Relaxed surfaces of Ag2CuAsO4 (P1)

Miller indices refer to the conventional cell with roughly a = 5.1 Å, b = 5.1 Å, c = 5.4 Å, alpha = 63.6°, beta = 65.1°, gamma = 85.8°. A slab's termination, or an adsorbate's site, needn't be the most stable one. Unless it was free, the lattice is the bulk crystal's, which may come from another functional.

A (112) slab (8 Ag, 4 As, 4 Cu and 16 O atoms), relaxed in r2SCAN with the first 12 atoms held:
32
Lattice="6.0556 0 0 -0.0096 6.8086 0 0 0 24.697" pbc="T T F"
Cu 4.268 5.911 10.366
Ag 1.481 1.28 10.488
Ag 4.259 3.268 10.527
As 1.076 4.724 10.581
O 1.101 4.508 12.268
O 3.909 6.696 12.429
O 6.04 1.653 12.566
O 3.544 2.646 12.825
Cu 1.654 2.458 12.981
Ag 4.913 4.637 13.103
Ag 1.636 6.624 13.142
As 4.518 1.272 13.196
O 3.157 0.044 7.112
O 5.4 1.615 7.365
O 2.828 2.709 7.541
Ag 3.38 4.781 7.608
Cu 0.972 2.419 7.84
As 3.829 1.363 7.934
Ag 0.973 6.623 7.98
O 3.757 1.139 9.62
O 0.49 3.359 9.759
O 2.602 5.107 9.957
O 0.106 6.084 10.129
O 0.6 3.395 14.699
O 4.541 1.06 14.886
O 2.497 5.512 15.079
Ag 0.839 1.133 15.548
Cu 4.306 5.526 15.564
As 1.257 4.528 15.783
Ag 3.355 2.454 15.999
O 0.032 5.678 16.141
O 1.954 3.671 17.056

A (112) slab (16 Ag, 8 As, 8 Cu and 32 O atoms), relaxed in r2SCAN with the first 24 atoms held:
64
Lattice="6.0556 0 0 -0.0192 13.6172 0 0 0 24.8585" pbc="T T F"
Cu 1.654 2.458 10.528
Cu 1.645 9.267 10.528
Ag 4.913 4.637 10.65
Ag 4.904 11.445 10.65
As 4.518 1.272 10.743
Ag 1.636 6.624 10.689
As 4.508 8.081 10.743
Ag 1.626 13.433 10.689
O 4.543 1.056 12.429
O 4.533 7.864 12.429
O 1.295 3.244 12.591
O 1.286 10.052 12.591
O 3.417 5.009 12.727
O 3.407 11.818 12.727
O 0.921 6.002 12.987
O 0.911 12.811 12.987
Cu 5.087 5.815 13.142
Cu 5.077 12.623 13.142
Ag 2.3 1.185 13.264
Ag 5.078 3.172 13.303
Ag 2.29 7.993 13.264
Ag 5.068 9.981 13.303
As 1.895 4.629 13.357
As 1.885 11.437 13.357
O 3.261 1.213 7.248
O 0.604 3.382 7.276
Ag 4.7 2.652 7.403
O 0.293 10.173 7.366
O 2.547 5.304 7.487
O 2.585 11.779 7.591
Ag 0.436 8.076 7.708
O 0.068 12.87 7.805
O 6.033 5.995 7.856
Ag 4.231 10.46 7.882
Cu 4.356 13.575 7.88
Cu 4.249 5.569 8.012
Ag 1.352 1.217 8.094
As 1.116 4.734 8.126
As 1.031 11.502 8.141
O 1.126 4.465 9.814
O 1.028 11.256 9.842
O 3.931 13.496 9.937
O 3.877 6.706 9.97
O -0.002 1.627 10.129
O 0.017 8.362 10.156
O 3.557 9.454 10.323
O 3.55 2.641 10.402
O 4.105 6.778 14.941
O 1.903 11.236 15.041
O 1.922 4.432 15.053
O 0.138 2.038 15.249
O 6.034 8.892 15.209
O 4.464 13.441 15.244
Cu 1.92 2.286 15.619
Ag 4.386 4.57 15.651
Cu 1.793 9 15.703
Ag 4.387 11.257 15.747
Ag 2.045 13.408 15.716
O 3.724 2.403 15.962
As 4.804 7.941 15.966
Ag 0.834 5.89 16.188
As 5.016 1.175 16.268
O 3.59 9.122 16.3
O 5.522 7.144 17.264

A (011) slab (12 Ag, 6 As, 6 Cu and 24 O atoms), relaxed in r2SCAN with the first 18 atoms held:
48
Lattice="6.0556 0 0 0.8093 8.5093 0 0 0 26.9524" pbc="T T F"
Ag 1.942 3.813 11.384
Ag 5.374 8.068 11.384
O 5.935 1.3 12.389
O 3.311 5.555 12.389
Cu 1.769 1.352 12.627
Cu 5.201 5.607 12.627
O 3.439 2.243 12.794
O 0.816 6.498 12.794
As 4.96 2.156 13.525
As 2.337 6.41 13.525
O 5.56 3.72 13.772
O 2.937 7.974 13.772
Ag 1.778 3.338 14.378
Ag 5.21 7.593 14.378
O 4.935 1.29 14.989
O 2.312 5.545 14.989
Ag 1.123 0.675 15.568
Ag 4.555 4.93 15.568
Ag 3.369 6.902 7.784
O 3.409 0.375 8.145
O 1.026 4.415 8.339
O 4.544 4.916 8.264
Cu 5.236 0.43 8.551
O 0.852 1.175 8.557
Cu 2.795 4.58 8.59
As 5.905 5.215 9.239
As 2.362 1.121 9.292
O 6.205 6.877 9.429
O 2.985 2.66 9.613
Ag 5.255 2.315 10.265
Ag 2.368 6.589 10.358
O 2.351 0.221 10.748
O 5.763 4.509 10.79
O 2.399 2.417 16.575
O 5.949 6.673 16.564
Cu 4.284 2.475 16.734
Cu 1.795 6.701 16.833
O 5.959 3.311 16.947
O 3.479 7.585 17.107
As 1.413 3.324 17.708
O 2.02 4.865 17.911
As 4.989 7.294 17.858
O 4.834 0.313 18.284
Ag 1.027 0.245 18.422
Ag 4.224 4.337 18.555
Ag 3.41 1.606 19.221
O 1.39 2.45 19.174
O 4.932 6.312 19.192

A (001) slab (12 Ag, 6 As, 6 Cu and 24 O atoms), relaxed in r2SCAN with the first 20 atoms held:
48
Lattice="6.8086 0 0 -0.0884 7.4006 0 0 0 27.3413" pbc="T T F"
Cu 4.264 1.29 11.479
Cu 0.816 4.991 11.479
Ag 0.098 1.168 11.584
Ag 3.458 4.868 11.584
O 4.079 2.738 12.704
O 0.03 3.28 12.686
O 0.631 6.438 12.704
O 3.39 6.98 12.686
As 5.454 3.164 13.653
As 2.006 6.864 13.653
Ag 2.09 3.513 13.87
Ag 5.45 7.213 13.87
O 1.716 0.986 14.283
O 5.076 4.686 14.283
O 5.671 1.99 14.864
O 2.223 5.69 14.864
Cu 0.913 1.875 15.758
Cu 4.273 5.576 15.758
Ag 3.555 1.753 15.863
Ag 0.107 5.453 15.863
Ag 3.798 0.748 7.855
O 0.703 2.471 8.229
Cu 0.248 0.719 8.25
O 3.422 2.823 8.302
O 3.881 6.046 8.376
O 6.626 6.345 8.38
As 2.037 2.772 9.268
As 5.252 6.098 9.365
Ag 5.485 2.635 9.474
Ag 1.945 6.708 9.681
O 1.756 4.269 9.994
O 5.183 0.028 10.422
O 5.497 4.76 10.367
O 2.198 1.579 10.49
O 3.394 3.874 16.898
O 0.721 3.269 17.02
O 4.046 6.998 17.01
O 6.762 0.067 17.174
Ag 2.1 0.208 17.812
Ag 5.445 3.591 17.898
As 2.041 3.98 17.914
As 5.363 6.954 18.129
O 1.602 5.453 18.464
O 5.414 5.559 18.999
Cu 3.724 1.853 19.184
O 5.221 0.843 19.29
O 2.243 2.902 19.281
Ag 0.339 1.845 19.43

A (-111) slab (8 Ag, 4 As, 4 Cu and 16 O atoms), relaxed in r2SCAN with the first 12 atoms held:
32
Lattice="5.4666 0 0 0.8458 7.3527 0 0 0 25.0232" pbc="T T F"
Ag 5.007 1.841 10.619
O 6.136 6.622 10.683
As 5.248 5.187 10.787
Ag 2.524 3.474 10.936
O 5.302 4.769 12.459
O 2.135 0.048 12.564
O 5.319 1.595 12.974
Cu 4.075 3.451 13.082
Ag 2.051 5.318 13.301
O 2.333 2.746 13.365
As 1.446 1.312 13.469
Ag 5.034 6.951 13.618
O 3.445 0.356 7.299
O 1.175 1.827 7.376
O 3.451 3.245 7.884
As 2.72 1.701 8.042
Ag 3.321 5.7 8.013
Cu 5.264 2.837 8.062
Ag 6.282 7.325 8.337
O 2.706 1.379 9.744
O 0.496 3.975 9.828
O 3.651 5.474 10.299
Cu 2.426 7.336 10.412
O 3.513 5.795 15.001
O 5.125 3.529 15.118
O 1.451 0.971 15.154
Ag 3.929 1.569 15.69
Cu 1.218 6.956 15.779
As 4.412 4.804 16.045
Ag 1.68 3.506 16.107
O 5.691 5.732 16.695
O 3.464 4.037 17.194

A (1-10) slab (24 Ag, 12 As, 12 Cu and 48 O atoms), relaxed in r2SCAN with the first 36 atoms held:
96
Lattice="5.2938 0 0 -2.4837 17.9482 0 0 0 27.435" pbc="T T F"
O -0.085 5.599 11.875
O 0.852 11.582 11.875
O 1.789 17.565 11.875
Ag 0.391 3.254 12.019
Ag 1.327 9.237 12.019
Ag 2.264 15.22 12.019
As 3.535 5.836 12.061
As -0.822 11.819 12.061
As 0.115 17.802 12.061
O 2.204 1.455 12.43
O 3.141 7.438 12.43
O -1.216 13.421 12.43
Cu 2.858 3.043 13.243
Cu 3.795 9.026 13.243
Cu -0.562 15.009 13.243
O 2.993 4.935 13.427
O -1.364 10.918 13.427
O -0.427 16.9 13.427
Ag 5.18 0.016 14.007
Ag 0.823 5.998 14.007
Ag 1.76 11.981 14.007
O 4.826 2.372 14.066
O 0.469 8.355 14.066
O 1.406 14.337 14.066
O 2.031 2.613 15.279
O 2.968 8.596 15.279
O -1.389 14.578 15.279
Ag 2.507 0.268 15.423
Ag 3.444 6.251 15.423
Ag -0.914 12.233 15.423
As 0.358 2.85 15.465
As 1.294 8.832 15.465
As 2.231 14.815 15.465
O -0.036 4.452 15.833
O 0.9 10.434 15.833
O 1.837 16.417 15.833
O 1.392 7.689 7.019
O 0.006 3.76 7.335
Ag 0.723 5.745 7.274
O 1.102 1.12 7.426
O 0.854 13.428 7.453
Ag 1.719 11.548 7.809
Ag 2.651 17.452 7.772
O 2.827 9.864 8.076
O 0.983 16.15 8.092
As 0.926 2.641 8.167
O -1.992 14.684 8.225
Ag 3.409 5.228 8.331
As 2.267 8.287 8.31
O 2.521 3.144 8.434
As 1.627 14.624 8.39
Ag -0.983 12.547 8.636
O 3.652 7.392 8.703
Ag 2.908 0.535 8.898
O 0.233 2.379 9.74
O 1.296 8.335 9.758
O 1.249 14.184 10.042
Ag -0.931 15.101 10.278
Cu 2.189 12.585 10.423
Ag -1.069 8.868 10.489
Cu 5.019 0.828 10.608
Ag 3.153 2.971 10.614
O 2.637 5.322 10.744
Cu 0.785 6.825 10.705
O 3.624 11.334 10.661
O -0.753 17.406 10.669
Cu 4.98 0.062 16.683
Cu 0.623 6.048 16.688
Cu 1.553 12.031 16.681
O -0.178 1.963 16.832
O 0.76 7.95 16.838
O 1.692 13.932 16.833
Ag 3.005 3.108 17.302
Ag 3.939 9.075 17.305
Ag -0.425 15.043 17.31
O 2.591 5.434 17.508
O 3.52 11.413 17.5
O -0.828 17.386 17.495
O -0.191 5.667 18.629
O 0.734 11.666 18.628
O 1.682 17.632 18.618
Ag 0.36 3.447 18.736
Ag 1.3 9.447 18.722
Ag 2.224 15.404 18.738
As 0.024 17.717 18.946
As 3.446 5.755 18.96
As -0.924 11.743 18.953
O 1.988 1.249 19.592
O 2.933 7.229 19.621
O -1.447 13.221 19.604
Cu 2.691 2.878 19.804
Cu 3.619 8.867 19.808
Cu -0.737 14.848 19.811
O -1.276 10.576 20.148
O -0.322 16.554 20.146
O 3.097 4.583 20.152
